Relaxed surfaces of AlSi3Ge8Pr12 (Amm2)

Miller indices refer to the conventional cell with roughly a = 8.2 Å, b = 13.6 Å, c = 11.3 Å. A slab's termination, or an adsorbate's site, needn't be the most stable one. Unless it was free, the lattice is the bulk crystal's, which may come from another functional.

A (001) slab (2 Al, 16 Ge, 24 Pr and 6 Si atoms), relaxed in RPBE with the first 24 atoms held:
48
Lattice="8.2208 0 0 0 13.7069 0 0 0 24.4054" pbc="T T F"
Pr 2.057 0 6.621
Pr 6.164 0 6.621
Pr 2.091 4.593 6.611
Pr 6.13 4.593 6.611
Pr 2.091 9.114 6.611
Pr 6.13 9.114 6.611
Ge 0 2.304 7.192
Ge 4.11 2.284 7.203
Ge 0 11.403 7.192
Ge 4.11 11.423 7.203
Al 0 6.853 7.279
Si 4.11 6.853 7.395
Si 2.07 6.853 8.926
Si 6.151 6.853 8.926
Ge 2.06 2.29 9.007
Ge 6.16 2.29 9.007
Ge 2.06 11.417 9.007
Ge 6.16 11.417 9.007
Pr 0 0 9.656
Pr 4.11 0 9.722
Pr 0 4.582 9.678
Pr 4.11 4.603 9.695
Pr 0 9.125 9.678
Pr 4.11 9.104 9.695
Pr 2.087 2.289 12.211
Pr 6.134 2.289 12.211
Pr 2.049 6.853 12.215
Pr 6.172 6.853 12.215
Pr 2.087 11.418 12.211
Pr 6.134 11.418 12.211
Al 0 0 12.948
Ge 0 4.56 12.889
Ge 4.11 4.577 12.907
Ge 0 9.147 12.889
Ge 4.11 9.13 12.907
Si 4.11 0 12.969
Si 2.084 0 14.547
Si 6.137 0 14.547
Ge 2.056 4.555 14.712
Ge 6.165 4.555 14.712
Ge 2.056 9.152 14.712
Ge 6.165 9.152 14.712
Pr 0 2.243 15.275
Pr 4.11 2.219 15.289
Pr 0 6.853 15.288
Pr 4.11 6.853 15.286
Pr 0 11.464 15.275
Pr 4.11 11.488 15.289

A (001) slab with N added as an adsorbate (2 Al, 16 Ge, 1 N, 24 Pr and 6 Si atoms), relaxed in RPBE with the first 24 atoms held:
49
Lattice="8.2208 0 0 0 13.7069 0 0 0 24.4054" pbc="T T F"
Pr 4.11 2.228 6.619
Pr 0 2.25 6.639
Pr 0 6.853 6.646
Pr 4.11 6.853 6.641
Pr 0 11.457 6.639
Pr 4.11 11.479 6.619
Ge 2.057 4.558 7.218
Ge 6.164 4.558 7.218
Ge 2.057 9.149 7.218
Ge 6.164 9.149 7.218
Si 2.082 0 7.351
Si 6.139 0 7.351
Si 4.11 0 8.907
Al 0 0 8.952
Ge 0 4.555 9.042
Ge 4.11 4.577 9.026
Ge 4.11 9.13 9.026
Ge 0 9.152 9.042
Pr 2.089 2.278 9.706
Pr 6.132 2.278 9.706
Pr 2.056 6.853 9.722
Pr 6.164 6.853 9.722
Pr 2.089 11.429 9.706
Pr 6.132 11.429 9.706
Pr 4.11 0.014 12.219
Pr 0 4.557 12.169
Pr 4.11 4.579 12.227
Pr 4.11 9.117 12.215
Pr 0 0.008 12.276
Pr 0 9.145 12.269
Ge 2.066 2.3 12.921
Ge 6.155 2.3 12.921
Ge 2.06 11.421 12.911
Ge 6.161 11.421 12.911
Si 2.079 6.825 12.967
Si 6.141 6.825 12.967
Si 4.11 6.867 14.517
Al 0 6.962 14.501
Ge 0 2.32 14.699
Ge 4.11 2.299 14.704
Ge 4.11 11.448 14.737
Ge 0 11.433 14.753
Pr 2.063 0.003 15.31
Pr 6.158 0.003 15.31
Pr 2.12 9.154 15.306
Pr 6.101 9.154 15.306
Pr 1.922 4.724 15.422
Pr 6.299 4.724 15.422
N 0 5.898 16.045

A (001) slab with N added as an adsorbate (2 Al, 16 Ge, 1 N, 24 Pr and 6 Si atoms), relaxed in RPBE with the first 24 atoms held:
49
Lattice="8.2208 0 0 0 13.7069 0 0 0 24.4054" pbc="T T F"
Pr 2.057 0 6.621
Pr 6.164 0 6.621
Pr 2.091 4.593 6.611
Pr 6.13 4.593 6.611
Pr 2.091 9.114 6.611
Pr 6.13 9.114 6.611
Ge 0 2.304 7.192
Ge 4.11 2.284 7.203
Ge 0 11.403 7.192
Ge 4.11 11.423 7.203
Al 0 6.853 7.279
Si 4.11 6.853 7.395
Si 2.07 6.853 8.926
Si 6.151 6.853 8.926
Ge 2.06 2.29 9.007
Ge 6.16 2.29 9.007
Ge 2.06 11.417 9.007
Ge 6.16 11.417 9.007
Pr 0 0 9.656
Pr 4.11 0 9.722
Pr 0 4.582 9.678
Pr 4.11 4.603 9.695
Pr 0 9.125 9.678
Pr 4.11 9.104 9.695
Pr 2.099 2.327 12.202
Pr 6.142 2.326 12.195
Pr 2.062 6.853 12.241
Pr 6.169 6.853 12.242
Pr 2.099 11.38 12.202
Pr 6.142 11.381 12.195
Si 4.106 0 12.827
Al 0.074 0 12.861
Ge 0.011 4.572 12.919
Ge 0.011 9.135 12.919
Ge 4.115 4.57 12.977
Ge 4.115 9.137 12.977
Si 6.182 0 14.262
Si 2.076 0 14.48
Ge 2.059 4.513 14.757
Ge 6.173 4.527 14.755
Ge 2.059 9.194 14.757
Ge 6.173 9.18 14.755
Pr 8.199 2.172 15.274
Pr 0.019 6.853 15.316
Pr 4.107 6.853 15.333
Pr 8.199 11.535 15.274
Pr 4.261 1.968 15.38
Pr 4.261 11.739 15.38
N 5.644 0 15.963

A (001) slab with N added as an adsorbate (2 Al, 16 Ge, 1 N, 24 Pr and 6 Si atoms), relaxed in RPBE with the first 24 atoms held:
49
Lattice="8.2208 0 0 0 13.7069 0 0 0 24.4054" pbc="T T F"
Pr 4.11 2.228 6.619
Pr 0 2.25 6.639
Pr 0 6.853 6.646
Pr 4.11 6.853 6.641
Pr 0 11.457 6.639
Pr 4.11 11.479 6.619
Ge 2.057 4.558 7.218
Ge 6.164 4.558 7.218
Ge 2.057 9.149 7.218
Ge 6.164 9.149 7.218
Si 2.082 0 7.351
Si 6.139 0 7.351
Si 4.11 0 8.907
Al 0 0 8.952
Ge 0 4.555 9.042
Ge 4.11 4.577 9.026
Ge 4.11 9.13 9.026
Ge 0 9.152 9.042
Pr 2.089 2.278 9.706
Pr 6.132 2.278 9.706
Pr 2.056 6.853 9.722
Pr 6.164 6.853 9.722
Pr 2.089 11.429 9.706
Pr 6.132 11.429 9.706
Pr 0 4.535 12.221
Pr 4.11 4.527 12.17
Pr 0 9.172 12.221
Pr 4.11 9.18 12.171
Pr 0 0 12.313
Pr 4.11 0 12.262
Si 2.019 6.853 12.868
Si 6.201 6.853 12.868
Ge 2.051 2.297 12.998
Ge 6.17 2.297 12.998
Ge 2.051 11.411 12.998
Ge 6.17 11.411 12.998
Si 4.11 6.855 14.131
Al 0 6.854 14.548
Ge 4.11 2.335 14.792
Ge 0 2.374 14.798
Ge 0 11.334 14.797
Ge 4.11 11.373 14.792
Pr 2.246 4.838 15.346
Pr 5.975 4.838 15.346
Pr 2.243 8.873 15.345
Pr 5.978 8.873 15.345
Pr 2.04 0 15.357
Pr 6.18 0 15.357
N 4.111 6.847 15.9
